Relaxed structures from a DFT study of Cu on Si's site at the C core of the basal 90° Shockley partial in SiC (P63mc)

They can include metastable forms and reference structures, such as a clean host or a free molecule. Learned potentials proposed many of the starting structures, and made any amorphous part.

The defect in the dipole's cell (C448CuSi447, charge +1, net moment 2 μB), relaxed in r2SCAN:
896
Lattice="19.5527 -20.1928 -1.5565 17.7566 20.1928 1.5522 0 0 12.3107" pbc="T T T"
C 8.897 -5.501 -0.065
C 17.574 -17.965 -0.011
Si 19.367 -17.339 -0.006
C 19.45 -15.448 -0.007
Si 15.938 -14.794 -0.01
Si 21.24 -14.82 -0.007
C 15.968 -12.906 -0.01
C 21.281 -12.919 -0.01
Si 14.205 -12.276 -0.011
Si 19.511 -12.287 -0.01
Si 24.849 -12.303 -0.016
C 14.205 -10.405 -0.013
C 19.52 -10.395 -0.01
C 24.863 -10.392 -0.012
Si 12.43 -9.793 -0.016
Si 17.742 -9.767 -0.011
Si 23.082 -9.753 -0.01
Si 28.432 -9.76 -0.014
C 12.414 -7.922 -0.022
C 17.722 -7.875 -0.012
C 23.076 -7.842 -0.009
C 28.442 -7.829 -0.008
Si 8.886 -7.35 -0.036
Si 14.176 -7.293 -0.015
Si 19.49 -7.242 -0.01
Si 24.858 -7.199 -0.008
Si 30.235 -7.208 -0.016
C 14.14 -5.422 -0.014
C 19.439 -5.351 -0.009
C 24.83 -5.284 -0.003
C 30.261 -5.288 -0.02
Si 10.656 -4.899 -0.027
Si 5.418 -4.803 -0.021
Si 15.88 -4.755 -0.01
Si 21.202 -4.707 -0.01
Si 32.083 -4.693 -0.011
Si 26.619 -4.623 0.03
C 10.685 -3.074 -0.024
C 5.506 -2.912 -0.016
C 15.783 -2.864 -0.004
C 21.089 -2.81 -0.012
C 32.163 -2.784 -0.015
Si 13.997 -2.27 0
Si 3.8 -2.233 0.013
Si 19.267 -2.199 -0.007
Si 24.648 -2.122 0.011
Si 30.376 -2.115 -0.027
C 13.765 -0.383 0.019
C 19.057 -0.314 -0.005
C 36.006 -0.303 -0.002
C 26.567 -2.684 0.087
C 4.066 -0.34 0.076
Si 11.938 0.181 0.067
Si 5.941 0.258 0.124
Si 27.181 0.546 0.355
Cu 9.43 0.319 1.288
C 8.108 -2.994 1.356
Si 25.066 0.539 1.417
C 20.225 -17.978 1.537
Si 22.033 -17.357 1.542
C 22.114 -15.462 1.534
C 16.802 -15.433 1.529
Si 18.582 -14.807 1.53
Si 23.914 -14.843 1.529
C 13.323 -12.884 1.528
C 18.621 -12.912 1.529
C 23.95 -12.932 1.526
Si 16.856 -12.282 1.528
Si 22.176 -12.292 1.529
C 11.548 -10.412 1.525
C 16.86 -10.401 1.527
C 22.189 -10.391 1.529
C 27.538 -10.403 1.525
Si 9.772 -9.806 1.522
Si 15.085 -9.78 1.526
Si 20.407 -9.761 1.529
Si 25.758 -9.752 1.527
C 9.766 -7.943 1.51
C 15.066 -7.9 1.524
C 20.392 -7.861 1.529
C 25.762 -7.828 1.531
Si 11.533 -7.331 1.524
Si 16.826 -7.26 1.527
Si 22.167 -7.225 1.53
Si 27.549 -7.19 1.535
C 11.517 -5.474 1.526
C 6.271 -5.441 1.514
C 16.777 -5.376 1.53
C 22.12 -5.329 1.531
C 27.557 -5.267 1.546
Si 8.047 -4.858 1.454
Si 13.257 -4.809 1.527
Si 18.529 -4.728 1.53
Si 23.892 -4.677 1.533
Si 29.385 -4.66 1.533
C 2.895 -2.865 1.542
C 13.197 -2.934 1.539
C 18.417 -2.834 1.532
C 23.779 -2.78 1.534
C 29.453 -2.759 1.533
Si 11.429 -2.366 1.522
Si 6.403 -2.346 1.522
Si 16.613 -2.221 1.538
Si 21.939 -2.176 1.531
Si 33.117 -2.177 1.529
C 21.697 -0.292 1.528
C 33.352 -0.282 1.506
Si 19.891 0.329 1.537
Si 35.161 0.338 1.529
Si 29.928 0.402 1.519
C 8.851 2.203 1.469
C 14.37 2.167 1.547
C 19.722 2.221 1.54
Si 10.689 2.731 1.531
Si 16.142 2.816 1.543
Si 21.463 2.869 1.539
Si 31.858 2.898 1.544
C 5.24 4.706 1.542
C 10.669 4.653 1.535
C 16.059 4.707 1.542
C 21.392 4.751 1.544
C 31.918 4.779 1.544
Si 7.048 5.323 1.515
Si 12.453 5.304 1.541
Si 17.829 5.353 1.542
Si 23.141 5.408 1.55
Si 28.424 5.462 1.547
C 7.071 7.242 1.531
C 12.437 7.221 1.542
C 17.793 7.249 1.543
C 23.116 7.285 1.546
C 28.424 7.322 1.542
Si 10.65 7.853 1.539
Si 16.007 7.866 1.543
Si 21.338 7.891 1.544
Si 26.649 7.919 1.547
C 10.656 9.774 1.543
C 16.005 9.763 1.544
C 21.329 9.769 1.542
C 26.643 9.778 1.537
Si 14.228 10.4 1.544
Si 19.558 10.399 1.543
Si 24.867 10.388 1.539
C 14.252 12.309 1.547
C 19.575 12.29 1.545
C 24.868 12.255 1.534
Si 16.042 12.929 1.547
Si 21.351 12.904 1.542
C 21.397 14.788 1.544
Si 27.659 -2.102 1.601
C 11.173 -0.55 1.582
C 1.346 -0.314 1.553
C 16.387 -0.336 1.552
Si 3.156 0.31 1.57
Si 14.556 0.273 1.575
C 3.344 2.2 1.556
C 30.081 2.289 1.557
C 24.912 2.384 1.551
Si 5.169 2.808 1.554
Si 26.661 2.998 1.598
C 26.662 4.848 1.571
C 16.098 14.825 1.55
Si 17.895 15.451 1.55
C 18.007 17.348 1.557
Si 16.257 17.994 1.554
C 28.154 -0.241 1.718
C 6.801 -0.503 1.787
C 8.209 -0.485 2.559
Si 8.845 -2.333 2.902
Si 8.884 -7.338 3.043
C 8.883 -5.477 3.017
Si 24.683 -2.124 3.044
C 30.8 -0.25 3.017
C 24.41 -0.239 3.002
Si 22.547 0.364 3.049
Si 7.909 2.772 2.995
C 17.57 -17.964 3.068
Si 19.363 -17.339 3.073
C 19.448 -15.447 3.07
Si 15.948 -14.781 3.069
Si 21.237 -14.819 3.071
C 15.975 -12.899 3.068
C 21.279 -12.918 3.068
Si 14.207 -12.278 3.068
Si 19.509 -12.287 3.068
Si 24.849 -12.303 3.064
C 14.207 -10.408 3.066
C 19.519 -10.395 3.068
C 24.863 -10.392 3.067
Si 12.432 -9.798 3.063
Si 17.742 -9.768 3.067
Si 23.082 -9.753 3.068
Si 28.432 -9.759 3.067
C 12.421 -7.932 3.058
C 17.722 -7.876 3.067
C 23.076 -7.842 3.068
C 28.442 -7.828 3.075
Si 14.178 -7.292 3.063
Si 19.49 -7.242 3.068
Si 24.858 -7.2 3.069
Si 30.235 -7.208 3.076
C 14.142 -5.42 3.065
C 19.438 -5.353 3.069
C 24.833 -5.287 3.069
C 30.263 -5.288 3.084
Si 5.418 -4.807 3.062
Si 10.625 -4.844 3.05
Si 15.879 -4.752 3.069
Si 21.201 -4.709 3.069
Si 32.089 -4.699 3.075
Si 26.622 -4.625 3.075
C 10.59 -2.96 3.058
C 5.51 -2.924 3.067
C 15.779 -2.859 3.076
C 21.084 -2.815 3.07
C 32.18 -2.8 3.08
C 26.573 -2.688 3.075
Si 13.986 -2.259 3.08
Si 3.795 -2.24 3.079
Si 19.265 -2.201 3.072
Si 30.408 -2.12 3.071
C 13.695 -0.378 3.13
C 3.984 -0.341 3.109
C 19.049 -0.316 3.07
C 35.999 -0.301 3.077
Si 0.504 0.324 3.095
Si 17.242 0.309 3.08
Si 32.56 0.367 3.057
C 11.637 2.095 3.081
C 6.049 2.155 3.085
C 17.065 2.201 3.078
C 22.353 2.249 3.079
C 32.705 2.256 3.078
C 27.524 2.376 3.145
Si 13.432 2.767 3.084
Si 18.818 2.843 3.076
Si 24.066 2.935 3.1
Si 34.484 2.873 3.079
Si 29.276 3.002 3.09
C 7.932 4.683 3.052
C 13.364 4.671 3.08
C 18.736 4.73 3.079
C 24.028 4.803 3.099
C 29.296 4.85 3.082
Si 9.746 5.285 3.07
Si 15.146 5.328 3.081
Si 20.494 5.376 3.081
Si 25.778 5.45 3.105
Si 31.068 5.437 3.082
C 9.753 7.214 3.078
C 15.116 7.234 3.082
C 20.46 7.264 3.082
C 25.768 7.313 3.089
Si 7.973 7.869 3.075
Si 13.327 7.856 3.082
Si 18.679 7.879 3.081
Si 23.991 7.908 3.084
Si 29.309 7.92 3.081
C 13.33 9.765 3.083
C 18.671 9.766 3.082
C 23.983 9.773 3.079
Si 11.552 10.418 3.082
Si 16.897 10.398 3.082
Si 22.212 10.396 3.08
C 11.569 12.344 3.086
C 16.92 12.298 3.085
C 22.222 12.278 3.08
Si 13.368 12.949 3.085
Si 18.702 12.92 3.084
Si 23.997 12.879 3.073
C 18.758 14.811 3.087
C 13.413 14.852 3.086
Si 20.544 15.432 3.085
Si 15.224 15.466 3.088
C 15.328 17.367 3.09
Si 18.916 17.982 3.096
Si 11.787 0.184 3.159
Si 5.774 0.271 3.162
Si 27.862 0.57 3.43
Si 8.327 0.264 4.337
C 8.066 -2.993 4.489
Si 29.98 0.542 4.488
C 8.775 2.113 4.523
C 20.224 -17.977 4.612
Si 22.031 -17.355 4.618
C 22.112 -15.46 4.61
C 16.8 -15.435 4.608
Si 18.581 -14.808 4.61
Si 23.912 -14.841 4.605
C 13.32 -12.891 4.607
C 18.621 -12.913 4.608
C 23.948 -12.931 4.603
Si 16.856 -12.282 4.608
Si 22.175 -12.291 4.606
C 11.549 -10.412 4.602
C 16.86 -10.4 4.607
C 22.189 -10.391 4.606
C 27.538 -10.403 4.604
Si 9.773 -9.806 4.597
Si 15.085 -9.778 4.605
Si 20.408 -9.76 4.606
Si 25.759 -9.751 4.606
C 9.767 -7.944 4.582
C 15.066 -7.897 4.604
C 20.394 -7.859 4.607
C 25.761 -7.827 4.609
Si 11.532 -7.328 4.588
Si 16.826 -7.259 4.605
Si 22.17 -7.222 4.607
Si 27.544 -7.18 4.614
C 6.263 -5.454 4.595
C 11.514 -5.467 4.582
C 16.777 -5.375 4.607
C 22.128 -5.323 4.608
C 27.535 -5.243 4.625
Si 8.027 -4.859 4.552
Si 13.255 -4.806 4.601
Si 18.529 -4.728 4.608
Si 23.904 -4.67 4.607
Si 29.34 -4.61 4.61
C 2.897 -2.86 4.62
C 13.19 -2.926 4.61
C 18.417 -2.835 4.611
C 23.813 -2.764 4.599
C 29.337 -2.632 4.606
Si 11.424 -2.374 4.621
Si 6.383 -2.288 4.611
Si 16.615 -2.22 4.613
Si 21.952 -2.175 4.602
Si 33.128 -2.177 4.61
C 1.36 -0.315 4.642
C 16.406 -0.334 4.618
C 21.701 -0.292 4.581
C 33.355 -0.283 4.607
Si 14.59 0.281 4.629
Si 19.891 0.33 4.6
Si 35.16 0.339 4.618
Si 25.114 0.395 4.594
C 3.357 2.194 4.642
C 14.389 2.175 4.617
C 19.718 2.221 4.614
C 24.956 2.287 4.63
C 30.134 2.387 4.622
Si 10.671 2.683 4.598
Si 5.188 2.798 4.642
Si 16.153 2.821 4.617
Si 21.457 2.869 4.616
Si 31.891 2.939 4.619
C 10.647 4.62 4.612
C 5.246 4.701 4.626
C 16.066 4.711 4.618
C 21.39 4.752 4.62
C 26.66 4.835 4.647
C 31.936 4.807 4.62
Si 7.052 5.319 4.603
Si 12.444 5.292 4.616
Si 17.833 5.356 4.618
Si 23.136 5.42 4.626
Si 28.423 5.451 4.63
C 7.072 7.24 4.614
C 12.431 7.214 4.619
C 17.796 7.251 4.62
C 23.113 7.292 4.623
C 28.424 7.316 4.622
Si 10.649 7.856 4.616
Si 16.009 7.868 4.619
Si 21.336 7.894 4.621
Si 26.649 7.918 4.625
C 10.656 9.775 4.621
C 16.006 9.764 4.621
C 21.328 9.771 4.619
C 26.643 9.776 4.615
Si 14.228 10.402 4.621
Si 19.557 10.399 4.621
Si 24.868 10.389 4.616
C 14.252 12.312 4.623
C 19.574 12.29 4.622
C 24.869 12.259 4.611
Si 16.042 12.93 4.624
Si 21.35 12.904 4.62
C 16.098 14.826 4.626
C 21.396 14.786 4.621
Si 17.895 15.452 4.627
C 18.006 17.352 4.633
Si 16.255 17.994 4.631
Si 27.385 -2.073 4.668
C 6.585 -0.39 4.707
Si 3.181 0.304 4.67
Si 26.663 2.98 4.672
C 11.021 -0.544 4.823
C 26.894 -0.233 4.781
C 9.486 -0.546 5.509
Si 8.98 -2.378 5.968
C 17.573 -17.965 6.144
C 19.449 -15.448 6.148
Si 15.938 -14.794 6.146
Si 21.238 -14.82 6.149
C 15.968 -12.906 6.145
C 21.28 -12.919 6.146
Si 14.205 -12.276 6.144
Si 19.51 -12.287 6.146
Si 24.849 -12.305 6.141
C 14.204 -10.406 6.142
C 19.52 -10.395 6.145
C 24.864 -10.393 6.144
Si 12.43 -9.793 6.14
Si 17.743 -9.767 6.144
Si 23.082 -9.754 6.145
Si 28.433 -9.759 6.142
C 12.415 -7.922 6.135
C 17.723 -7.875 6.144
C 23.076 -7.842 6.146
C 28.443 -7.828 6.148
Si 8.884 -7.349 6.118
Si 14.175 -7.288 6.141
Si 19.491 -7.242 6.145
Si 24.858 -7.198 6.148
Si 30.236 -7.208 6.14
C 8.893 -5.5 6.089
C 14.136 -5.412 6.143
C 19.44 -5.351 6.146
C 30.262 -5.288 6.136
Si 10.649 -4.889 6.132
Si 5.412 -4.808 6.133
Si 15.879 -4.752 6.146
Si 21.203 -4.707 6.146
Si 32.083 -4.692 6.145
C 10.656 -3.058 6.141
C 5.493 -2.923 6.134
C 21.09 -2.81 6.143
C 32.163 -2.784 6.14
Si 19.269 -2.199 6.147
Si 30.377 -2.115 6.128
C 19.06 -0.313 6.149
C 24.251 -0.259 6.105
C 30.641 -0.22 6.082
Si 22.491 0.357 6.131
Si 32.502 0.373 6.128
C 11.682 2.119 6.139
Si 7.943 2.743 6.108
Si 13.459 2.791 6.149
C 7.948 4.66 6.137
Si 9.754 5.286 6.148
Si 19.366 -17.34 6.15
C 24.831 -5.284 6.152
Si 26.619 -4.623 6.185
C 15.781 -2.861 6.152
C 26.567 -2.684 6.242
Si 13.995 -2.259 6.152
Si 3.793 -2.234 6.167
Si 24.648 -2.122 6.167
C 13.787 -0.371 6.174
C 4.048 -0.341 6.231
C 36.006 -0.303 6.152
Si 11.991 0.225 6.207
Si 0.5 0.325 6.17
Si 17.242 0.31 6.159
C 6.088 2.151 6.195
C 17.064 2.202 6.158
C 22.345 2.249 6.152
C 32.694 2.256 6.157
C 27.512 2.356 6.223
Si 18.819 2.842 6.156
Si 24.061 2.938 6.152
Si 34.48 2.87 6.16
Si 29.267 2.954 6.176
C 13.377 4.686 6.155
C 18.737 4.729 6.158
C 24.025 4.804 6.158
C 29.29 4.821 6.168
Si 15.154 5.336 6.156
Si 20.495 5.376 6.159
Si 25.778 5.447 6.179
Si 31.062 5.427 6.16
C 9.755 7.215 6.155
C 15.12 7.239 6.158
C 20.461 7.264 6.16
C 25.767 7.311 6.166
Si 7.974 7.87 6.153
Si 13.331 7.858 6.156
Si 18.679 7.879 6.159
Si 23.991 7.907 6.162
Si 29.309 7.921 6.159
C 13.332 9.765 6.159
C 18.671 9.766 6.159
C 23.983 9.773 6.156
Si 11.555 10.414 6.16
Si 16.897 10.399 6.16
Si 22.211 10.394 6.158
C 11.575 12.333 6.164
C 16.92 12.299 6.162
C 22.219 12.274 6.157
Si 13.37 12.947 6.165
Si 18.702 12.92 6.162
Si 23.994 12.872 6.151
C 13.419 14.849 6.168
C 18.757 14.812 6.164
Si 20.544 15.434 6.163
Si 15.228 15.465 6.167
C 15.335 17.365 6.17
Si 18.917 17.982 6.175
Si 5.918 0.254 6.292
Si 27.181 0.545 6.51
Si 9.412 0.214 7.344
C 8.076 -3.02 7.516
Si 8.034 -4.87 7.61
Si 25.066 0.539 7.572
C 8.965 2.106 7.576
C 20.225 -17.979 7.692
Si 22.033 -17.358 7.697
C 22.113 -15.463 7.689
C 16.802 -15.433 7.684
Si 18.582 -14.807 7.685
Si 23.913 -14.846 7.683
C 13.323 -12.885 7.683
C 18.621 -12.912 7.684
C 23.949 -12.934 7.681
Si 16.855 -12.282 7.683
Si 22.175 -12.292 7.684
C 11.548 -10.412 7.68
C 16.86 -10.4 7.682
C 22.189 -10.392 7.684
C 27.539 -10.403 7.68
Si 9.772 -9.805 7.677
Si 15.085 -9.78 7.681
Si 20.408 -9.761 7.684
Si 25.759 -9.752 7.683
C 9.766 -7.941 7.664
C 15.067 -7.899 7.678
C 20.392 -7.861 7.684
C 25.762 -7.829 7.686
Si 11.533 -7.328 7.677
Si 16.827 -7.26 7.682
Si 22.167 -7.225 7.685
Si 27.549 -7.189 7.691
C 6.261 -5.451 7.67
C 11.515 -5.469 7.678
C 16.779 -5.375 7.683
C 22.121 -5.329 7.686
C 27.557 -5.267 7.702
Si 13.248 -4.793 7.68
Si 18.531 -4.728 7.685
Si 23.893 -4.677 7.688
Si 29.385 -4.66 7.689
C 2.893 -2.867 7.699
C 13.176 -2.903 7.689
C 18.42 -2.834 7.686
C 23.779 -2.78 7.689
C 29.453 -2.759 7.689
Si 6.375 -2.354 7.678
Si 11.404 -2.316 7.672
Si 16.618 -2.219 7.69
Si 21.94 -2.176 7.687
Si 33.117 -2.177 7.684
C 11.16 -0.426 7.729
C 1.343 -0.315 7.711
C 16.401 -0.334 7.706
C 21.697 -0.292 7.684
C 33.352 -0.282 7.662
Si 3.15 0.307 7.73
Si 14.581 0.282 7.725
Si 19.891 0.33 7.693
Si 35.162 0.338 7.684
Si 29.928 0.402 7.674
C 3.347 2.198 7.713
C 14.38 2.175 7.701
C 19.722 2.221 7.695
C 30.081 2.289 7.712
C 24.912 2.384 7.706
Si 5.175 2.804 7.709
Si 10.751 2.76 7.671
Si 16.149 2.821 7.698
Si 21.462 2.869 7.694
Si 31.858 2.898 7.699
C 5.242 4.704 7.699
C 10.684 4.662 7.689
C 16.064 4.711 7.697
C 21.392 4.751 7.699
C 26.662 4.848 7.727
C 31.918 4.779 7.699
Si 7.05 5.317 7.673
Si 12.465 5.315 7.695
Si 17.832 5.356 7.697
Si 23.141 5.408 7.705
Si 28.423 5.461 7.703
C 7.073 7.237 7.688
C 12.441 7.227 7.697
C 17.795 7.251 7.698
C 23.116 7.285 7.701
C 28.423 7.322 7.697
Si 10.652 7.854 7.695
Si 16.009 7.869 7.698
Si 21.338 7.891 7.699
Si 26.649 7.919 7.702
C 10.657 9.774 7.699
C 16.006 9.765 7.699
C 21.328 9.768 7.697
C 26.643 9.778 7.692
Si 14.228 10.401 7.7
Si 19.557 10.398 7.699
Si 24.867 10.387 7.694
C 14.252 12.309 7.703
C 19.573 12.289 7.7
C 24.867 12.255 7.689
Si 16.042 12.929 7.702
Si 21.349 12.902 7.697
C 16.098 14.825 7.705
C 21.392 14.784 7.698
Si 17.896 15.451 7.705
C 18.008 17.349 7.712
Si 16.258 17.994 7.709
Si 27.659 -2.102 7.756
Si 26.66 2.998 7.753
C 6.732 -0.516 7.906
C 28.154 -0.241 7.873
C 8.252 -0.512 8.584
Si 8.817 -2.343 9.059
Si 7.938 2.728 9.139
C 17.569 -17.964 9.223
Si 19.363 -17.339 9.228
C 19.447 -15.447 9.225
Si 15.948 -14.781 9.224
Si 21.237 -14.819 9.225
C 15.974 -12.899 9.223
C 21.279 -12.918 9.223
Si 14.207 -12.278 9.223
Si 19.509 -12.287 9.223
Si 24.851 -12.306 9.216
C 14.206 -10.408 9.22
C 19.519 -10.396 9.223
C 24.864 -10.394 9.221
Si 12.432 -9.797 9.217
Si 17.742 -9.768 9.222
Si 23.083 -9.754 9.223
Si 28.432 -9.759 9.222
C 12.421 -7.932 9.211
C 17.722 -7.876 9.221
C 23.076 -7.843 9.224
C 28.442 -7.829 9.23
Si 8.884 -7.337 9.199
Si 14.178 -7.291 9.214
Si 19.49 -7.243 9.223
Si 24.858 -7.2 9.225
Si 30.236 -7.208 9.232
C 8.882 -5.478 9.173
C 14.142 -5.416 9.212
C 19.438 -5.353 9.224
C 24.833 -5.287 9.225
C 30.263 -5.288 9.24
Si 5.415 -4.812 9.22
Si 10.623 -4.837 9.196
Si 15.881 -4.752 9.221
Si 21.201 -4.709 9.225
Si 32.089 -4.699 9.231
Si 26.622 -4.625 9.23
C 5.505 -2.934 9.231
C 10.583 -2.946 9.198
C 15.783 -2.858 9.225
C 21.085 -2.815 9.225
C 32.18 -2.8 9.235
C 26.573 -2.688 9.231
Si 13.995 -2.255 9.228
Si 3.791 -2.245 9.239
Si 19.266 -2.201 9.227
Si 24.683 -2.124 9.199
Si 30.409 -2.12 9.226
C 19.05 -0.316 9.227
C 30.8 -0.25 9.173
C 35.998 -0.302 9.234
C 24.41 -0.238 9.157
Si 17.245 0.31 9.238
Si 22.547 0.364 9.204
Si 32.56 0.367 9.212
C 6.064 2.135 9.232
C 11.66 2.115 9.239
C 17.065 2.202 9.237
C 22.352 2.249 9.235
C 32.704 2.256 9.234
Si 13.449 2.781 9.243
Si 18.818 2.844 9.233
Si 34.484 2.873 9.234
Si 29.276 3.002 9.246
C 7.948 4.648 9.189
C 13.372 4.679 9.236
C 18.736 4.73 9.236
C 29.296 4.849 9.237
Si 9.755 5.279 9.225
Si 15.151 5.333 9.237
Si 20.494 5.376 9.237
Si 31.068 5.437 9.237
C 9.754 7.21 9.233
C 15.119 7.237 9.237
C 20.46 7.264 9.237
C 25.767 7.313 9.245
Si 7.975 7.868 9.228
Si 13.329 7.858 9.238
Si 18.679 7.879 9.237
Si 23.991 7.908 9.24
Si 29.308 7.92 9.237
C 13.331 9.766 9.24
C 18.671 9.766 9.238
C 23.983 9.773 9.234
Si 11.552 10.418 9.238
Si 16.897 10.398 9.239
Si 22.21 10.394 9.236
C 11.569 12.344 9.241
C 16.92 12.298 9.241
C 22.219 12.274 9.235
Si 13.368 12.949 9.241
Si 18.701 12.919 9.24
Si 23.992 12.873 9.228
C 18.757 14.81 9.243
C 13.413 14.852 9.242
Si 20.543 15.43 9.241
Si 15.225 15.466 9.244
C 15.328 17.367 9.246
C 13.721 -0.372 9.275
C 3.975 -0.346 9.273
Si 5.767 0.244 9.308
Si 11.862 0.213 9.302
Si 0.504 0.323 9.253
C 27.524 2.376 9.3
Si 24.065 2.935 9.256
C 24.028 4.803 9.254
Si 25.778 5.449 9.26
Si 18.915 17.981 9.253
Si 27.862 0.57 9.585
Si 8.345 0.233 10.385
Si 29.98 0.542 10.643
C 9.767 -7.944 10.737
Si 11.533 -7.328 10.74
C 11.517 -5.467 10.729
Si 8.032 -4.86 10.711
C 8.074 -2.995 10.655
C 21.701 -0.293 10.738
Si 25.114 0.395 10.749
C 8.787 2.087 10.682
Si 7.055 5.307 10.748
C 20.224 -17.976 10.766
Si 22.031 -17.354 10.77
C 22.113 -15.46 10.763
C 16.801 -15.435 10.763
Si 18.581 -14.808 10.765
Si 23.914 -14.843 10.757
C 13.32 -12.891 10.762
C 18.621 -12.913 10.763
C 23.95 -12.933 10.756
Si 16.856 -12.282 10.763
Si 22.176 -12.292 10.761
C 11.549 -10.412 10.757
C 16.86 -10.4 10.762
C 22.189 -10.392 10.761
C 27.537 -10.405 10.757
Si 9.773 -9.806 10.752
Si 15.085 -9.779 10.758
Si 20.408 -9.76 10.762
Si 25.759 -9.752 10.76
C 15.066 -7.898 10.756
C 20.394 -7.859 10.762
C 25.761 -7.827 10.764
Si 16.826 -7.26 10.759
Si 22.17 -7.223 10.763
Si 27.544 -7.181 10.769
C 6.266 -5.454 10.752
C 16.777 -5.375 10.761
C 22.127 -5.324 10.763
C 27.535 -5.243 10.78
Si 13.263 -4.816 10.752
Si 18.529 -4.728 10.763
Si 23.904 -4.67 10.762
Si 29.34 -4.611 10.765
C 2.897 -2.861 10.78
C 13.213 -2.941 10.756
C 18.417 -2.835 10.765
C 23.813 -2.764 10.755
C 29.336 -2.632 10.761
Si 11.456 -2.406 10.759
Si 6.393 -2.293 10.766
Si 16.616 -2.221 10.768
Si 21.951 -2.175 10.758
Si 33.128 -2.177 10.766
Si 27.385 -2.073 10.824
C 1.359 -0.315 10.801
C 16.404 -0.335 10.777
C 33.354 -0.283 10.763
Si 3.181 0.303 10.828
Si 14.588 0.279 10.791
Si 19.89 0.329 10.758
Si 35.159 0.339 10.774
C 3.359 2.193 10.794
C 14.385 2.172 10.78
C 19.718 2.22 10.771
C 24.956 2.287 10.785
C 30.134 2.387 10.777
Si 10.673 2.676 10.758
Si 5.192 2.787 10.789
Si 16.15 2.82 10.777
Si 21.457 2.869 10.772
Si 31.891 2.939 10.775
Si 26.664 2.98 10.827
C 10.647 4.614 10.769
C 5.248 4.692 10.776
C 16.064 4.71 10.775
C 21.39 4.752 10.776
C 26.66 4.835 10.802
C 31.936 4.807 10.775
Si 12.443 5.29 10.773
Si 17.833 5.355 10.775
Si 23.135 5.42 10.781
Si 28.423 5.451 10.786
C 7.073 7.233 10.76
C 12.431 7.212 10.774
C 17.795 7.25 10.776
C 23.113 7.292 10.779
C 28.423 7.315 10.778
Si 10.649 7.853 10.773
Si 16.009 7.867 10.776
Si 21.336 7.893 10.777
Si 26.649 7.918 10.78
C 10.656 9.774 10.776
C 16.006 9.764 10.777
C 21.327 9.77 10.775
C 26.643 9.776 10.77
Si 14.228 10.402 10.778
Si 19.556 10.398 10.777
Si 24.868 10.389 10.771
C 14.252 12.311 10.779
C 19.573 12.289 10.778
C 24.868 12.258 10.766
Si 16.042 12.929 10.78
Si 21.349 12.902 10.775
C 16.098 14.826 10.782
C 21.393 14.783 10.778
Si 17.895 15.452 10.783
C 18.006 17.351 10.79
Si 16.255 17.994 10.787
C 11.075 -0.57 10.89
C 6.623 -0.398 10.853
C 26.894 -0.234 10.937
C 9.615 -0.666 11.333
Si 9.03 -2.357 12.118
C 30.641 -0.22 12.237
C 24.251 -0.259 12.26
Si 0.499 0.325 12.326
Si 17.237 0.308 12.318
Si 22.491 0.357 12.287
Si 32.501 0.373 12.283
C 6.077 2.146 12.348
C 11.649 2.088 12.306
C 17.063 2.2 12.316
C 22.345 2.248 12.307
C 32.694 2.256 12.312
Si 7.923 2.737 12.274
Si 13.438 2.774 12.312
Si 18.818 2.841 12.313
Si 24.062 2.939 12.307
Si 34.48 2.87 12.315
Si 29.267 2.954 12.331
C 7.939 4.666 12.279
C 13.366 4.673 12.312
C 18.736 4.728 12.314
C 24.026 4.804 12.314
C 29.29 4.821 12.323
Si 9.746 5.28 12.303
Si 15.147 5.329 12.313
Si 20.494 5.375 12.315
Si 25.778 5.447 12.334
Si 31.062 5.427 12.316
C 9.754 7.212 12.309
C 15.117 7.234 12.314
C 20.46 7.263 12.316
C 25.767 7.311 12.321
Si 7.974 7.867 12.304
Si 13.328 7.854 12.313
Si 18.678 7.878 12.315
Si 23.991 7.907 12.317
Si 29.309 7.921 12.314
C 13.332 9.763 12.315
C 18.671 9.766 12.316
C 23.983 9.773 12.312
Si 11.554 10.413 12.316
Si 16.897 10.398 12.316
Si 22.211 10.395 12.313
C 11.575 12.332 12.319
C 16.92 12.298 12.318
C 22.22 12.275 12.313
Si 13.37 12.946 12.32
Si 18.702 12.92 12.317
Si 23.995 12.872 12.307
C 13.419 14.848 12.323
C 18.757 14.812 12.321
Si 20.544 15.434 12.32
Si 15.227 15.465 12.322
C 15.334 17.365 12.326
Si 18.917 17.981 12.333
C 27.512 2.356 12.378
